Relaxed structures: C2/c Ta2O5(100) on C2/c SnNb2O6(100)

1 cell of Ta2O5(100) on 1 of SnNb2O6(100), with [010] along [010]; the film is strained by +0.8% and +0.7% in the plane and −0.7% along its normal. The learned potential PET-MAD placed the film on the substrate, for up to three pairs of terminations. DFT then relaxed up to 6 Å on each side of the interface, with the rest of the substrate held and the rest of the film rigid, and the same atoms of each slab alone.

The strained slab of C2/c Ta2O5(100) alone (30 O and 12 Ta atoms), relaxed in r2SCAN+rVV10:
42
Lattice="4.8764 0 0 0 5.5504 0 0 0 30.72" pbc="T T F"
O 4.235 2.304 6.607
O 4.437 5.08 6.606
Ta 0.553 1.007 7.391
O 1.804 2.487 7.42
Ta 3.245 3.783 7.391
O 1.992 5.262 7.421
O 4.848 0.93 9.187
O 3.827 3.705 9.186
O 2.167 1.847 10.538
O 1.634 4.623 10.538
Ta 0.671 0.59 10.923
Ta 3.13 3.365 10.924
O 4.682 2.401 11.725
O 3.996 5.176 11.725
O 1.558 0.708 12.832
O 2.246 3.484 12.832
Ta 0.701 2.54 13.635
Ta 3.101 5.316 13.635
O 4.085 1.258 14.027
O 4.593 4.033 14.025
O 1.427 2.142 15.362
O 2.376 4.914 15.362
O 4.591 0.246 16.698
O 4.088 3.022 16.699
Ta 0.702 1.738 17.086
Ta 3.1 4.512 17.087
O 2.245 0.793 17.894
O 1.558 3.569 17.894
O 4.684 1.888 18.991
O 3.996 4.662 18.991
Ta 3.13 0.935 19.793
Ta 0.674 3.711 19.792
O 2.17 2.446 20.188
O 1.632 5.222 20.189
O 3.818 0.571 21.531
O 4.856 3.343 21.527
Ta 3.24 0.503 23.329
O 1.802 1.788 23.337
Ta 0.554 3.278 23.326
O 1.99 4.566 23.333
O 4.239 1.972 24.114
O 4.429 4.745 24.115
